Relaxed structures: Cmce FeSi2(201) on P42/mnm TiO2(100)

1 cell of FeSi2(201) on 5 of TiO2(100), with [010] along [012]; the film is strained by +0.7% and −4.5% in the plane and +1.4% along its normal. The learned potential PET-MAD placed the film on the substrate, for up to three pairs of terminations. DFT then relaxed up to 6 Å on each side of the interface, with the rest of the substrate held and the rest of the film rigid, and the same atoms of each slab alone.

The interface (44 Fe, 80 O, 88 Si and 40 Ti atoms), relaxed in r2SCAN+rVV10:
252
Lattice="-5.9148 4.5875 0 -2.9574 -9.175 0 0 0 56" pbc="T T F"
O -2.959 -7.46 6.929
O -5.917 -2.873 6.929
O -2.959 -2.873 6.929
O -5.917 1.715 6.929
O -2.959 1.715 6.929
Ti -4.44 -6.964 7.903
Ti -7.397 -2.377 7.903
Ti -4.44 -2.376 7.903
Ti -1.482 -2.377 7.903
Ti -4.44 2.211 7.903
O -5.912 -5.762 8.685
O -2.955 -5.762 8.685
O -5.912 -1.175 8.685
O -2.955 -1.175 8.685
O -5.912 3.413 8.685
O -7.393 -3.583 9.272
O -4.435 -3.583 9.272
O -1.478 -3.583 9.272
O -4.435 1.005 9.272
O -1.478 1.005 9.272
Ti -5.925 -4.62 10.145
Ti -2.967 -4.62 10.145
Ti -5.925 -0.033 10.145
Ti -2.967 -0.033 10.145
Ti -5.925 4.555 10.145
O -7.394 -5.435 11.04
O -4.437 -5.435 11.04
O -7.394 -0.848 11.04
O -4.437 -0.848 11.04
O -1.479 -0.848 11.04
O -2.957 -7.725 11.554
O -5.914 -3.138 11.554
O -2.957 -3.138 11.554
O -5.914 1.45 11.554
O -2.957 1.45 11.554
Ti -4.436 -6.881 12.459
Ti -7.394 -2.294 12.459
Ti -4.436 -2.294 12.459
Ti -1.479 -2.294 12.459
Ti -4.436 2.294 12.459
O -5.915 -5.983 13.357
O -2.957 -5.983 13.357
O -5.915 -1.396 13.357
O -2.957 -1.396 13.357
O -5.915 3.192 13.357
O -7.393 -3.69 13.855
O -4.436 -3.689 13.855
O -1.479 -3.689 13.855
O -4.436 0.898 13.855
O -1.479 0.898 13.855
Ti -5.915 -4.588 14.752
Ti -2.957 -4.588 14.752
Ti -5.915 0 14.752
Ti -2.957 0 14.752
Ti 0 0 14.752
O -7.393 -5.485 15.65
O -4.436 -5.485 15.65
O -7.393 -0.898 15.65
O -4.436 -0.898 15.65
O -1.479 -0.898 15.65
O -2.957 -7.779 16.148
O -5.915 -3.192 16.148
O -2.957 -3.192 16.148
O -5.915 1.396 16.148
O -2.957 1.396 16.148
Ti -4.436 -6.881 17.046
Ti -7.394 -2.294 17.046
Ti -4.436 -2.294 17.046
Ti -1.479 -2.294 17.046
Ti -4.436 2.294 17.046
O -5.915 -5.983 17.944
O -2.957 -5.983 17.944
O -5.915 -1.396 17.944
O -2.957 -1.396 17.944
O -5.915 3.192 17.944
O -7.393 -3.69 18.442
O -4.436 -3.689 18.442
O -1.479 -3.689 18.442
O -4.436 0.898 18.442
O -1.479 0.898 18.442
Ti -5.915 -4.588 19.34
Ti -2.957 -4.588 19.34
Ti -5.915 0 19.34
Ti -2.957 0 19.34
Ti 0 0 19.34
O -7.376 -5.514 20.229
O -1.484 -0.908 20.225
O -4.423 -5.5 20.261
O -7.398 -0.889 20.296
O -4.452 -0.887 20.27
O -2.922 -7.817 20.835
O -5.934 -3.22 20.821
O -3.001 -3.202 20.765
O -5.914 1.379 20.769
O -2.92 1.372 20.802
Ti -4.424 2.258 21.52
Ti -4.356 -6.859 21.605
Ti -1.568 -2.333 21.565
Ti -7.332 -2.21 21.673
Ti -4.511 -2.237 21.698
O -5.905 3.289 22.409
O -5.885 -5.902 22.537
O -2.955 -1.281 22.518
O -2.95 -5.915 22.669
O -5.925 -1.341 22.68
O -1.505 -3.531 23.098
O -4.453 1.087 23.142
O -4.438 -3.57 23.177
O -1.452 1.071 23.174
O -7.357 -3.552 23.289
Ti -5.899 4.504 23.672
Ti -5.904 -4.646 23.816
Ti -2.989 0.076 23.776
Ti -2.913 -4.577 23.924
Ti -5.925 0.119 24.053
O -1.426 -0.888 24.7
O -7.445 -5.585 24.781
O -4.327 -0.747 24.964
O -7.47 -0.375 25.118
O -4.546 -5.027 25.178
Si -4.743 2.329 25.952
Si -1.623 -0.359 26.264
Fe -6.545 0.881 26.285
Si -4.438 -0.033 26.577
Si -4.725 -5.52 26.83
Fe -2.682 1.47 26.874
Si -2.244 -2.542 27.404
Si -7.887 -4.033 27.45
Fe -6.159 3.172 27.569
Fe -3.099 -6.723 27.894
Si -1.874 -4.79 28.024
Si -4.562 -2.272 27.958
Si -6.894 -6.096 28.059
Fe -5.744 -4.144 28.395
Si -1.257 0.561 28.401
Fe -5.521 -0.312 28.78
Si -6.878 -2.271 28.886
Si -3.591 0.904 28.974
Si -4.057 -5.272 29.379
Fe -3.082 -3.252 29.499
Si -1.352 -1.625 29.525
Fe -5.12 2.282 29.974
Si -3.168 -7.387 30.135
Si -3.752 -1.226 30.144
Si -6.323 -5.344 30.289
Si -6.875 0.774 30.306
Fe -1.953 0.291 30.571
Fe -6.98 -3.318 30.994
Si -6.01 -1.306 31.075
Si -5.737 4.187 31.081
Si -3.181 -4.295 31.503
Si -3.509 1.66 31.476
Fe -4.544 -6.248 31.551
Fe -4.292 -2.429 32.051
Si -2.362 -6.425 32.248
Si -5.842 1.992 32.243
Si -5.491 -4.325 32.422
Si -3.049 -0.495 32.412
Fe -7.042 0.092 32.609
Fe -0.865 -0.675 33.125
Si -7.822 -3.998 33.187
Si -2.23 -2.641 33.17
Si -5.574 -6.503 33.595
Si -5.322 -1.025 33.562
Fe -4.334 1.005 33.652
Fe -3.454 -7.217 34.137
Si -4.454 -3.161 34.314
Si -4.988 3.022 34.374
Si -7.605 -1.096 34.486
Si -2.225 0.501 34.55
Fe -6.183 -4.621 34.718
Fe -2.351 -3.671 35.212
Si -4.062 -5.334 35.261
Si -1.359 -1.637 35.295
Si -7.733 -3.252 35.672
Fe -5.814 -1.99 35.734
Si -4.456 -0.023 35.693
Fe -5.558 1.833 36.251
Si -4.151 -7.509 36.443
Si -3.628 -2.164 36.448
Si -7.272 -5.409 36.612
Si -6.757 -0.064 36.622
Fe -2.394 -0.234 36.809
Fe -5.088 -5.589 37.325
Si -3.173 -4.324 37.387
Si -3.496 1.621 37.37
Si -6.84 -2.242 37.795
Si -0.673 -1.351 37.761
Fe -8.558 -3.908 37.852
Fe -4.72 -2.956 38.337
Si -5.72 1.1 38.514
Si -3.297 -6.479 38.574
Si -6.449 -4.413 38.75
Si -2.957 -1.422 38.686
Fe -7.449 -0.359 38.918
Fe -3.617 0.59 39.412
Si -5.582 -6.551 39.495
Si -5.328 -1.073 39.461
Si -3.084 -3.578 39.872
Fe -1.166 -2.316 39.934
Si -5.722 4.239 39.892
Fe -3.866 -7.668 40.451
Si -5.417 -3.248 40.643
Si -4.894 2.098 40.648
Si -2.624 -5.735 40.812
Si -2.108 -0.39 40.822
Fe -6.617 -5.147 41.009
Fe -6.354 -1.327 41.525
Si -7.719 -3.293 41.57
Si -4.439 -0.062 41.587
Si -4.897 -6.264 41.961
Si -2.191 -2.568 41.995
Fe -3.909 -4.234 42.052
Fe -5.986 1.306 42.537
Si -1.071 0.774 42.714
Si -4.563 -2.217 42.774
Si -1.8 -4.739 42.95
Si -4.223 2.84 42.886
Fe -2.8 -0.685 43.118
Fe -7.838 -4.326 43.6
Si -0.686 -1.401 43.632
Si -6.848 -2.297 43.681
Fe -5.389 -7.246 44.109
Si -4.028 -5.28 44.068
Si -4.356 0.68 44.062
Fe -5.127 -3.424 44.624
Si -3.212 -7.414 44.833
Si -6.671 1.022 44.844
Si -6.331 -5.33 45
Si -3.907 -1.474 45
Fe -1.962 -5.481 45.176
Si -3.056 -3.613 45.737
Fe -1.727 -1.652 45.664
Si -5.718 4.172 45.735
Si -6.18 -2.034 46.133
Si -3.454 1.658 46.191
Fe -5.184 0.016 46.25
Fe -1.34 0.956 46.701
Si -5.247 -4.181 46.843
Si -5.811 2.097 47.02
Si -2.59 -6.659 47.07
Si -3.065 -0.488 47.141
Fe -6.99 -5.61 47.212
Fe -3.162 -4.598 47.808
Si -2.186 -2.568 47.829
Si -4.91 -6.338 47.87
Si -8.533 -4.257 48.094
Fe -6.631 -2.998 48.205
Si -5.303 -1.058 48.292
Fe -6.484 0.784 48.718
Si -4.553 -3.344 48.997
Si -7.561 -1.126 49.103

The strained slab of Cmce FeSi2(201) alone (44 Fe and 88 Si atoms), relaxed in r2SCAN+rVV10:
132
Lattice="-5.9148 4.5875 0 -2.9574 -9.175 0 0 0 38.4" pbc="T T F"
Si -1.784 -0.232 7.737
Si -4.779 2.095 7.688
Fe -6.493 0.696 8.101
Si -4.422 -0.104 8.493
Fe -2.741 1.587 8.501
Si -4.764 -5.543 8.708
Si -7.817 -3.913 8.907
Si -2.228 -2.569 8.937
Fe -6.23 3.25 8.964
Fe -3.016 -6.674 9.533
Si -6.999 -6.003 9.702
Si -4.568 -2.252 9.665
Si -1.84 -4.752 9.764
Si -1.227 0.617 9.92
Fe -5.747 -4.114 10.079
Fe -5.502 -0.3 10.549
Si -6.862 -2.254 10.57
Si -3.574 0.963 10.623
Si -4.029 -5.244 11.035
Si -1.325 -1.578 11.049
Fe -3.053 -3.208 11.113
Fe -5.112 2.325 11.592
Si -3.151 -7.367 11.75
Si -3.706 -1.189 11.806
Si -6.319 -5.313 11.943
Si -6.861 0.838 11.972
Fe -1.931 0.329 12.153
Fe -6.958 -3.287 12.649
Si -5.978 -1.263 12.717
Si -5.729 4.219 12.708
Si -3.158 -4.255 13.141
Si -3.479 1.695 13.109
Fe -4.519 -6.218 13.183
Fe -4.264 -2.392 13.688
Si -2.335 -6.388 13.884
Si -5.815 2.029 13.88
Si -3.022 -0.458 14.049
Si -5.464 -4.288 14.058
Fe -7.015 0.13 14.245
Si -7.795 -3.96 14.824
Si -2.203 -2.603 14.806
Fe -0.838 -0.637 14.761
Si -5.546 -6.466 15.232
Si -5.295 -0.987 15.198
Fe -4.307 1.043 15.289
Fe -3.427 -7.18 15.774
Si -4.427 -3.124 15.95
Si -4.961 3.06 16.011
Si -7.578 -1.058 16.123
Si -2.198 0.538 16.186
Fe -6.156 -4.583 16.355
Fe -2.324 -3.634 16.849
Si -4.035 -5.297 16.898
Si -1.332 -1.6 16.932
Si -7.706 -3.214 17.309
Si -4.429 0.014 17.329
Fe -5.787 -1.953 17.371
Fe -5.53 1.87 17.888
Si -4.124 -7.472 18.079
Si -3.601 -2.126 18.084
Si -7.245 -5.371 18.249
Si -6.73 -0.027 18.258
Fe -2.367 -0.196 18.445
Fe -5.061 -5.551 18.961
Si -3.146 -4.286 19.024
Si -3.469 1.658 19.006
Si -6.812 -2.205 19.432
Si -0.646 -1.314 19.398
Fe -8.53 -3.871 19.489
Fe -4.693 -2.918 19.974
Si -3.27 -6.441 20.211
Si -5.693 1.138 20.151
Si -2.93 -1.384 20.323
Si -6.422 -4.375 20.386
Fe -7.422 -0.322 20.555
Fe -3.59 0.628 21.049
Si -5.555 -6.514 21.132
Si -5.301 -1.035 21.098
Si -3.057 -3.54 21.509
Si -5.695 4.276 21.529
Fe -1.139 -2.279 21.571
Fe -3.839 -7.631 22.088
Si -5.39 -3.21 22.279
Si -4.867 2.135 22.284
Si -2.597 -5.697 22.448
Si -2.081 -0.353 22.458
Fe -6.59 -5.11 22.645
Si -7.692 -3.255 23.206
Fe -6.327 -1.29 23.161
Si -4.412 -0.025 23.224
Si -4.87 -6.227 23.598
Si -2.164 -2.531 23.632
Fe -3.882 -4.197 23.689
Fe -5.959 1.343 24.174
Si -4.001 -8.363 24.351
Si -4.536 -2.18 24.411
Si -4.196 2.877 24.523
Si -1.773 -4.701 24.586
Fe -2.773 -0.648 24.755
Fe -7.811 -4.289 25.236
Si -6.821 -2.259 25.317
Si -0.659 -1.363 25.269
Fe -5.362 -7.208 25.746
Si -4.001 -5.242 25.705
Si -4.329 0.717 25.699
Fe -5.1 -3.386 26.261
Si -3.185 -7.376 26.47
Si -6.644 1.059 26.481
Si -6.303 -5.293 26.637
Si -3.88 -1.436 26.637
Fe -1.935 -5.444 26.813
Fe -1.7 -1.615 27.301
Si -3.029 -3.575 27.373
Si -5.691 4.209 27.372
Si -6.153 -1.996 27.77
Si -3.426 1.696 27.828
Fe -5.157 0.053 27.887
Fe -1.313 0.993 28.338
Si -5.22 -4.144 28.48
Si -2.563 -6.621 28.707
Si -5.784 2.134 28.657
Fe -6.963 -5.572 28.849
Si -3.038 -0.451 28.778
Fe -3.135 -4.561 29.445
Si -4.883 -6.301 29.507
Si -2.159 -2.531 29.466
Si -8.506 -4.22 29.73
Fe -6.604 -2.96 29.842
Si -5.276 -1.02 29.929
Fe -6.457 0.821 30.354
Si -4.526 -3.306 30.634
Si -7.534 -1.088 30.74

The interface (44 Fe, 80 O, 88 Si and 40 Ti atoms), relaxed in r2SCAN+rVV10:
252
Lattice="-5.9148 4.5875 0 -2.9574 -9.175 0 0 0 56" pbc="T T F"
O -2.959 -7.46 7.075
O -5.917 -2.873 7.075
O -2.959 -2.873 7.075
O -5.917 1.715 7.075
O -2.959 1.715 7.075
Ti -4.44 -6.964 8.05
Ti -7.397 -2.377 8.05
Ti -4.44 -2.376 8.05
Ti -1.482 -2.377 8.05
Ti -4.44 2.211 8.05
O -5.912 -5.762 8.832
O -2.955 -5.762 8.832
O -5.912 -1.175 8.832
O -2.955 -1.175 8.832
O -5.912 3.413 8.832
O -7.393 -3.583 9.418
O -4.435 -3.583 9.418
O -1.478 -3.583 9.418
O -4.435 1.005 9.418
O -1.478 1.005 9.418
Ti -5.925 -4.62 10.292
Ti -2.967 -4.62 10.292
Ti -5.925 -0.033 10.292
Ti -2.967 -0.033 10.292
Ti -5.925 4.555 10.292
O -7.394 -5.435 11.187
O -4.437 -5.435 11.187
O -7.394 -0.848 11.187
O -4.437 -0.848 11.187
O -1.479 -0.848 11.187
O -2.957 -7.725 11.701
O -5.914 -3.138 11.701
O -2.957 -3.138 11.701
O -5.914 1.45 11.701
O -2.957 1.45 11.701
Ti -4.436 -6.881 12.605
Ti -7.394 -2.294 12.605
Ti -4.436 -2.294 12.605
Ti -1.479 -2.294 12.605
Ti -4.436 2.294 12.605
O -5.915 -5.983 13.503
O -2.957 -5.983 13.503
O -5.915 -1.396 13.503
O -2.957 -1.396 13.503
O -5.915 3.192 13.503
O -7.393 -3.69 14.001
O -4.436 -3.689 14.001
O -1.479 -3.689 14.001
O -4.436 0.898 14.001
O -1.479 0.898 14.001
Ti -5.915 -4.588 14.899
Ti -2.957 -4.588 14.899
Ti -5.915 0 14.899
Ti -2.957 0 14.899
Ti 0 0 14.899
O -7.393 -5.485 15.797
O -4.436 -5.485 15.797
O -7.393 -0.898 15.797
O -4.436 -0.898 15.797
O -1.479 -0.898 15.797
O -2.957 -7.779 16.295
O -5.915 -3.192 16.295
O -2.957 -3.192 16.295
O -5.915 1.396 16.295
O -2.957 1.396 16.295
Ti -4.436 -6.881 17.193
Ti -7.394 -2.294 17.193
Ti -4.436 -2.294 17.193
Ti -1.479 -2.294 17.193
Ti -4.436 2.294 17.193
O -5.915 -5.983 18.091
O -2.957 -5.983 18.091
O -5.915 -1.396 18.091
O -2.957 -1.396 18.091
O -5.915 3.192 18.091
O -7.393 -3.69 18.589
O -4.436 -3.689 18.589
O -1.479 -3.689 18.589
O -4.436 0.898 18.589
O -1.479 0.898 18.589
Ti -5.915 -4.588 19.487
Ti -2.957 -4.588 19.487
Ti -5.915 0 19.487
Ti -2.957 0 19.487
Ti 0 0 19.487
O -7.407 -5.498 20.404
O -4.433 -5.488 20.411
O -7.398 -0.913 20.397
O -4.418 -0.904 20.409
O -1.487 -0.912 20.446
O -2.952 -7.795 20.924
O -5.945 1.371 20.937
O -2.943 1.387 20.904
O -5.911 -3.219 20.952
O -2.954 -3.231 20.984
Ti -4.385 -6.89 21.731
Ti -4.436 2.243 21.717
Ti -1.506 -2.297 21.766
Ti -7.373 -2.224 21.778
Ti -4.485 -2.24 21.76
O -5.897 -1.306 22.65
O -2.963 -5.958 22.735
O -5.944 -5.92 22.671
O -2.934 -1.39 22.834
O -5.925 3.203 22.779
O -4.373 0.965 23.182
O -7.476 -3.592 23.288
O -4.493 -3.539 23.317
O -1.461 1.03 23.305
O -1.432 -3.644 23.367
Ti -6.002 -4.602 23.874
Ti -2.986 -4.502 23.907
Ti -2.972 0.025 24.003
Ti -5.926 4.524 24.003
Ti -5.816 -0.092 24.196
O -4.601 -5.331 24.994
O -6.79 -1.483 25.018
O -7.356 -5.319 25.158
O -1.384 -0.422 25.338
O -4.273 -0.279 25.298
Si -1.478 -3.309 26.047
Si -4.35 -6.596 26.108
Fe -3.301 -4.603 26.329
Si -7.075 -0.999 26.613
Fe -5.302 0.753 26.696
Si -4.45 2.953 26.672
Si -1.525 -0.22 27.063
Si -4.877 -3.229 27.317
Fe -2.858 -2.181 27.391
Fe -2.674 1.746 27.651
Si -7.18 -3.082 27.908
Si -6.567 2.336 27.978
Si -3.818 -0.24 28.099
Si -4.443 -5.455 28.167
Fe -8.351 -4.941 28.325
Si -3.569 -7.676 28.808
Fe -2.21 -5.68 28.779
Si -6.148 0.125 28.817
Si -6.658 -6.066 29.249
Fe -5.683 -4.024 29.429
Si -3.934 -2.366 29.379
Fe -1.803 -3.083 29.852
Si -2.817 0.987 29.966
Si -6.332 -1.984 30.058
Si -5.966 3.047 30.197
Si -3.54 -4.546 30.274
Fe -4.539 -0.469 30.423
Fe -0.706 0.488 30.889
Si -2.681 -6.67 30.975
Si -2.418 -1.174 30.967
Si -5.786 -5.086 31.408
Si -6.096 0.88 31.357
Fe -4.17 2.138 31.431
Fe -6.876 -3.205 31.943
Si -4.947 -7.201 32.14
Si -2.512 -3.372 32.135
Si -8.075 -5.101 32.314
Si -5.634 -1.271 32.304
Fe -3.712 -5.271 32.501
Fe -3.449 -1.451 33.017
Si -4.814 -3.417 33.062
Si -1.534 -0.186 33.079
Si -7.907 -1.801 33.454
Fe -6.919 0.229 33.544
Si -5.201 1.896 33.488
Fe -3.081 1.182 34.029
Si -7.038 -3.937 34.206
Si -1.658 -2.341 34.266
Si -4.275 -6.459 34.379
Si -4.81 -0.275 34.442
Fe -5.81 3.778 34.61
Fe -4.936 -4.447 35.105
Si -6.647 -6.11 35.153
Si -3.944 -2.413 35.188
Fe -2.484 -7.354 35.626
Si -7.04 -0.799 35.585
Si -1.446 0.56 35.565
Fe -2.227 -3.531 36.143
Si -6.213 -2.94 36.34
Si -3.778 0.89 36.335
Si -3.427 -5.428 36.514
Si -0.985 -1.597 36.504
Fe -4.978 -1.01 36.701
Fe -4.715 2.81 37.217
Si -5.758 -5.1 37.279
Si -6.08 0.845 37.262
Si -3.509 -7.605 37.688
Si -3.258 -2.127 37.654
Fe -2.27 -0.097 37.744
Fe -7.305 -3.732 38.229
Si -2.39 -4.263 38.406
Si -2.924 1.92 38.467
Si -5.541 -2.198 38.579
Si -6.076 3.986 38.642
Fe -4.118 -5.723 38.81
Fe -6.202 -0.186 39.304
Si -7.913 -1.849 39.353
Si -5.21 1.848 39.388
Si -5.669 -4.354 39.764
Fe -3.75 -3.092 39.826
Si -2.392 -1.125 39.785
Fe -3.493 0.73 40.343
Si -8.001 -4.024 40.535
Si -1.564 -3.266 40.54
Si -5.208 -6.511 40.704
Si -4.693 -1.166 40.714
Fe -6.244 3.252 40.901
Fe -3.024 -6.691 41.417
Si -7.024 -0.838 41.479
Si -1.432 0.519 41.462
Fe -6.493 -5.01 41.944
Si -4.775 -3.344 41.888
Si -4.524 2.134 41.854
Fe -2.656 -4.058 42.429
Si -3.656 -0.002 42.606
Si -7.147 -2.993 42.666
Si -4.385 -5.515 42.842
Si -0.893 -2.524 42.779
Fe -5.385 -1.461 43.01
Si -3.263 -2.17 43.522
Fe -1.545 -0.515 43.506
Si -3.518 -7.66 43.573
Si -6.939 -0.094 43.948
Si -6.612 -6.051 43.963
Fe -5.015 1.159 44.016
Fe -7.717 -4.198 44.517
Si -3.364 -4.353 44.691
Si -2.839 0.992 44.733
Si -6.493 -2.252 44.884
Si -5.938 3.081 44.925
Fe -4.548 -6.255 45.068
Fe -4.305 -2.421 45.538
Si -5.666 -4.387 45.647
Si -2.377 -1.177 45.636
Si -2.844 -7.411 46.026
Fe -1.869 -5.348 46.109
Si -6.037 0.881 46.085
Fe -3.925 0.176 46.6
Si -7.822 -4.907 46.828
Si -2.566 -3.305 46.784
Si -5.133 -7.439 46.962
Si -5.664 -1.276 47.032
Fe -0.736 -1.832 47.203
Fe -5.753 -5.433 47.666
Si -4.836 -3.345 47.73
Si -4.489 2.092 47.742
Si -2.277 -0.412 48.031
Fe -3.344 -8.356 48.1
Si -7.944 -1.851 48.142
Fe -3.14 -4.517 48.57
Si -1.592 -3 48.922
Si -4.244 -6.487 49.035

The strained slab of Cmce FeSi2(201) alone (44 Fe and 88 Si atoms), relaxed in r2SCAN+rVV10:
132
Lattice="-5.9148 4.5875 0 -2.9574 -9.175 0 0 0 38.4" pbc="T T F"
Si -1.493 -3.353 7.616
Si -4.587 -6.438 7.728
Fe -3.291 -4.694 8.089
Si -7.106 -0.924 8.533
Fe -5.377 0.727 8.531
Si -4.478 2.778 8.632
Si -4.854 -3.336 8.95
Si -1.577 -0.241 8.985
Fe -2.854 -2.191 9.05
Fe -2.668 1.675 9.403
Si -7.198 -3.066 9.616
Si -6.635 2.252 9.681
Si -3.881 -0.306 9.815
Si -4.427 -5.515 9.878
Fe -8.367 -4.966 10.042
Si -3.563 -7.687 10.572
Fe -2.242 -5.712 10.591
Si -6.183 0.093 10.625
Si -6.658 -6.104 10.997
Fe -5.698 -4.062 11.112
Si -3.958 -2.41 11.058
Fe -1.83 -3.11 11.589
Si -2.841 0.938 11.707
Si -6.341 -2.039 11.805
Si -5.994 3.014 11.921
Si -3.579 -4.572 12.015
Fe -4.562 -0.518 12.16
Fe -0.72 0.452 12.632
Si -2.695 -6.696 12.723
Si -2.446 -1.215 12.702
Si -5.805 -5.112 13.131
Si -6.116 0.845 13.101
Fe -4.195 2.104 13.16
Fe -6.9 -3.243 13.682
Si -4.971 -7.239 13.878
Si -2.536 -3.409 13.873
Si -5.658 -1.309 14.042
Si -8.099 -5.139 14.052
Fe -3.736 -5.309 14.239
Si -4.838 -3.454 14.8
Fe -3.473 -1.489 14.755
Si -1.558 -0.224 14.818
Si -7.931 -1.839 15.192
Si -5.225 1.858 15.226
Fe -6.943 0.191 15.283
Fe -3.105 1.144 15.767
Si -7.062 -3.975 15.944
Si -1.682 -2.379 16.005
Si -4.299 -6.497 16.117
Si -4.834 -0.313 16.18
Fe -5.834 3.741 16.348
Fe -4.96 -4.485 16.843
Si -6.671 -6.148 16.892
Si -3.968 -2.451 16.926
Si -7.064 -0.837 17.323
Si -1.47 0.522 17.303
Fe -2.508 -7.392 17.364
Fe -2.251 -3.569 17.881
Si -6.237 -2.977 18.078
Si -3.802 0.852 18.073
Si -1.009 -1.635 18.242
Si -3.451 -5.465 18.252
Fe -5.002 -1.047 18.439
Si -5.782 -5.137 19.017
Si -6.104 0.807 19
Fe -4.739 2.773 18.955
Si -3.533 -7.643 19.426
Si -3.282 -2.165 19.392
Fe -2.294 -0.134 19.482
Fe -7.329 -3.77 19.967
Si -2.414 -4.301 20.144
Si -2.948 1.883 20.205
Si -5.565 -2.235 20.317
Si -6.1 3.949 20.38
Fe -4.143 -5.761 20.548
Fe -6.226 -0.223 21.043
Si -7.937 -1.886 21.092
Si -5.234 1.81 21.126
Si -5.693 -4.391 21.503
Si -2.416 -1.163 21.523
Fe -3.774 -3.13 21.564
Fe -3.517 0.693 22.082
Si -8.025 -4.062 22.273
Si -1.588 -3.304 22.278
Si -5.232 -6.548 22.442
Si -4.717 -1.204 22.452
Fe -6.268 3.214 22.639
Fe -3.048 -6.728 23.155
Si -7.048 -0.876 23.218
Si -1.456 0.481 23.2
Si -4.799 -3.382 23.626
Si -4.548 2.097 23.592
Fe -6.517 -5.048 23.682
Fe -2.68 -4.096 24.167
Si -3.68 -0.039 24.344
Si -7.171 -3.031 24.405
Si -0.917 -2.562 24.517
Si -4.409 -5.553 24.58
Fe -5.409 -1.499 24.748
Fe -1.569 -0.553 25.244
Si -3.542 -7.698 25.312
Si -3.287 -2.208 25.26
Si -6.636 -6.089 25.702
Si -6.963 -0.132 25.686
Fe -5.039 1.121 25.754
Fe -7.741 -4.236 26.256
Si -3.388 -4.39 26.429
Si -2.863 0.954 26.471
Si -6.517 -2.289 26.622
Si -5.962 3.043 26.663
Fe -4.572 -6.292 26.806
Fe -4.329 -2.459 27.276
Si -5.69 -4.425 27.385
Si -2.401 -1.215 27.374
Si -2.868 -7.449 27.764
Fe -1.893 -5.386 27.847
Si -6.061 0.843 27.823
Fe -3.949 0.138 28.339
Si -2.59 -3.343 28.523
Si -7.846 -4.945 28.567
Si -2.199 1.698 28.7
Si -5.688 -1.314 28.77
Fe -0.76 -1.869 28.942
Fe -5.777 -5.471 29.405
Si -4.86 -3.383 29.468
Si -4.513 2.054 29.481
Fe -3.368 -8.394 29.838
Si -2.301 -0.45 29.77
Si -7.968 -1.888 29.881
Fe -3.164 -4.554 30.309
Si -1.616 -3.038 30.66
Si -4.268 -6.524 30.773
